Relaxed surfaces of RhPdBi2 (P-3m1)

Miller indices refer to the conventional cell with roughly a = 4.2 Å, c = 5.7 Å. A slab's termination, or an adsorbate's site, needn't be the most stable one. Unless it was free, the lattice is the bulk crystal's, which may come from another functional.

A (10-10) slab (8 Bi, 4 Pd and 4 Rh atoms), relaxed in r2SCAN+rVV10:
16
Lattice="4.2004 0 0 0 5.635 0 0 0 27.7982" pbc="T T F"
Bi 0 4.289 7.357
Pd 2.1 2.788 8.512
Rh 2.1 5.56 8.59
Bi 0 1.368 9.583
Bi 2.1 4.277 10.915
Rh 0 0.017 12.074
Pd 0 2.794 12.079
Bi 2.1 1.341 13.334
Bi 0 4.293 14.464
Pd 2.1 2.841 15.719
Rh 2.1 5.618 15.724
Bi 0 1.358 16.883
Bi 2.1 4.267 18.215
Rh 0 0.075 19.208
Pd 0 2.847 19.286
Bi 2.1 1.346 20.441

A (11-22) slab (28 Bi, 14 Pd and 14 Rh atoms), relaxed in r2SCAN+rVV10 with the first 20 atoms held:
56
Lattice="7.2754 0 0 0 14.0565 0 0 0 26.2471" pbc="T T F"
Bi 4.85 1.432 11.402
Bi 4.85 8.46 11.402
Bi 6.063 4.844 11.477
Bi 6.063 11.873 11.477
Pd 0 0.251 12.282
Rh 3.638 3.766 12.282
Pd 0 7.28 12.282
Rh 3.638 10.794 12.282
Bi 1.213 2.687 13.086
Bi 1.213 9.715 13.086
Bi 2.425 6.1 13.161
Bi 2.425 13.128 13.161
Pd 3.638 1.507 13.965
Rh 0 5.021 13.965
Pd 3.638 8.535 13.965
Rh 0 12.049 13.965
Bi 6.063 0.327 14.845
Bi 4.85 3.942 14.77
Bi 6.063 7.355 14.845
Bi 4.85 10.97 14.77
Bi 6.128 2.003 7.798
Bi 4.421 12.768 7.882
Bi 5.074 6.224 7.968
Bi 5.935 9.686 8.131
Rh 3.7 1.296 8.969
Pd 0.025 4.987 9.015
Rh 3.792 8.296 9.036
Pd 0.218 11.772 9.038
Pd 4.842 3.836 9.228
Bi 1.358 0.212 9.518
Bi 1.252 7.316 9.593
Rh 6.044 13.985 9.57
Bi 2.269 3.577 9.719
Bi 2.55 10.6 9.684
Rh 7.181 2.491 10.529
Pd 3.592 6.01 10.616
Rh 7.229 9.505 10.6
Pd 3.555 13.035 10.612
Pd 7.254 2.77 15.649
Pd 7.269 9.791 15.592
Rh 3.598 13.293 15.605
Rh 3.75 6.29 15.734
Bi 2.37 1.532 16.522
Bi 1.355 5.24 16.493
Bi 2.431 8.59 16.641
Bi 1.206 12.099 16.604
Pd 6.075 4.897 17.099
Rh 7.251 0.376 17.17
Rh 7.176 7.487 17.208
Pd 3.738 10.95 17.226
Pd 3.578 3.882 17.258
Bi 6.093 9.793 18.123
Bi 4.925 13.337 18.07
Bi 4.691 6.789 18.349
Bi 6.109 2.545 18.404
Rh 3.732 1.513 18.739

A (02-21) slab (28 Bi, 14 Pd and 14 Rh atoms), relaxed in r2SCAN+rVV10:
56
Lattice="8.4009 0 0 -2.1002 11.8425 0 0 0 26.5764" pbc="T T F"
Bi 4.116 9.798 7.473
Bi -0.117 10.64 7.524
Rh 5.766 11.728 8.245
Bi 6.156 2.021 8.321
Rh 2.438 11.758 8.308
Bi 2.489 1.78 8.637
Pd 6.425 9.101 9.022
Bi 4.18 4.921 9.121
Bi 0.007 5.039 9.08
Pd 1.891 9.13 9.063
Pd 0.074 2.246 9.689
Rh 2.128 6.495 10.024
Rh 6.238 6.476 9.988
Bi 4.182 8.222 10.457
Bi -0.034 8.068 10.626
Pd 6.286 3.812 10.693
Pd 2.146 3.836 10.774
Bi 6.326 11.322 10.771
Bi 2.092 11.352 10.858
Rh 6.333 1.154 11.346
Rh 2.102 1.163 11.512
Bi 4.233 2.755 12.303
Pd -0.011 10.285 12.397
Pd 4.233 10.298 12.381
Bi -0.005 2.754 12.456
Bi 2.096 5.918 12.612
Bi 6.296 5.919 12.581
Rh 4.199 7.6 13.209
Rh 0.002 7.595 13.367
Bi 2.104 9.277 13.964
Bi 6.305 9.276 13.995
Bi 6.305 0.598 14.121
Pd -0.033 4.897 14.195
Pd 4.212 4.91 14.18
Bi 2.068 0.597 14.273
Rh 4.199 2.189 15.064
Rh -0.033 2.198 15.231
Bi 2.108 3.842 15.719
Bi 6.275 3.873 15.806
Pd 2.054 11.359 15.803
Pd 6.315 11.382 15.883
Bi 4.235 7.127 15.95
Bi 0.018 6.973 16.119
Rh 2.072 8.699 16.552
Rh 6.364 8.719 16.588
Pd 6.226 1.107 16.888
Pd 2.309 6.065 17.514
Bi 4.194 10.156 17.497
Bi 0.021 10.274 17.455
Pd 6.176 6.094 17.554
Bi 3.812 1.572 17.939
Bi 0.144 1.331 18.255
Rh 1.762 3.437 18.268
Rh 6.835 3.467 18.332
Bi 4.317 4.554 19.052
Bi 0.085 5.397 19.104

A (11-20) slab (14 Bi, 7 Pd and 7 Rh atoms), relaxed in r2SCAN+rVV10:
28
Lattice="5.635 0 0 0 7.2754 0 0 0 27.0613" pbc="T T F"
Bi 4.267 2.319 7.116
Bi 1.368 4.956 7.116
Pd 2.817 0 7.51
Rh 0 0 7.564
Rh 0 3.638 9.131
Pd 2.817 3.638 9.185
Bi 1.354 1.264 9.404
Bi 4.281 6.011 9.404
Bi 4.308 2.465 11.383
Bi 1.327 4.81 11.383
Rh 0 0 11.489
Pd 2.817 0 11.488
Bi 1.347 1.245 13.531
Rh 0 3.638 13.531
Pd 2.817 3.638 13.531
Bi 4.288 6.03 13.531
Rh 0 0 15.573
Pd 2.817 0 15.573
Bi 4.308 2.465 15.679
Bi 1.327 4.81 15.679
Bi 1.354 1.264 17.658
Bi 4.281 6.011 17.658
Rh 0 3.638 17.93
Pd 2.817 3.638 17.876
Rh 0 0 19.497
Pd 2.817 0 19.551
Bi 4.267 2.319 19.945
Bi 1.368 4.956 19.945

A (01-11) slab (30 Bi, 15 Pd and 15 Rh atoms), relaxed in r2SCAN+rVV10 with the first 33 atoms held:
60
Lattice="7.0283 0 0 -3.2627 12.0256 0 0 0 29.741" pbc="T T F"
Bi 1.432 3.953 11.525
Bi 2.687 7.962 11.525
Bi -3.086 11.97 11.525
Rh 2.51 1.415 11.814
Rh 3.766 5.423 11.814
Rh -2.007 9.432 11.814
Bi 4.844 2.885 12.103
Bi -0.929 6.893 12.103
Bi 0.327 10.902 12.103
Pd 0.251 2.122 13.342
Pd 1.507 6.131 13.342
Pd 2.762 10.139 13.342
Bi 2.687 1.359 14.582
Bi 3.942 5.368 14.582
Bi -1.831 9.376 14.582
Rh 5.021 2.829 14.87
Rh -0.752 6.838 14.87
Rh 0.503 10.846 14.87
Bi 6.1 0.291 15.159
Bi 0.327 4.299 15.159
Bi 1.582 8.308 15.159
Pd 2.762 3.537 16.399
Pd 4.017 7.545 16.399
Pd -1.756 11.554 16.399
Bi 5.197 2.774 17.638
Bi -0.576 6.783 17.638
Bi 0.679 10.791 17.638
Rh 6.276 0.236 17.927
Rh 0.503 4.244 17.927
Rh 1.758 8.253 17.927
Bi 1.582 1.705 18.216
Bi 2.837 5.714 18.216
Bi 4.092 9.723 18.216
Pd -0.729 11.02 7.886
Bi 3.919 5.542 8.198
Bi -0.644 2.642 8.313
Bi 1.773 10.301 8.317
Bi 0.112 6.607 8.389
Bi 2.265 1.409 8.923
Rh 1.488 4.388 8.934
Rh 2.507 7.651 8.95
Rh -3.224 11.983 8.901
Bi -2.267 9.241 9.066
Pd 3.976 3.243 9.584
Pd 4.716 0.537 10.209
Pd -0.966 4.834 10.29
Pd 0.268 8.815 10.258
Pd 3.984 0.855 19.431
Pd 5.318 5.117 19.454
Pd -0.478 8.879 19.48
Pd 6.105 2.506 20.197
Bi 2 8.203 20.719
Rh 1.502 1.198 20.777
Rh 2.994 5.597 20.812
Rh 4.257 9.855 20.786
Bi 0.569 4.548 20.942
Bi 6.085 0.018 21.255
Bi -0.397 11.029 21.337
Bi 3.52 2.954 21.384
Bi -1.915 7.258 21.35
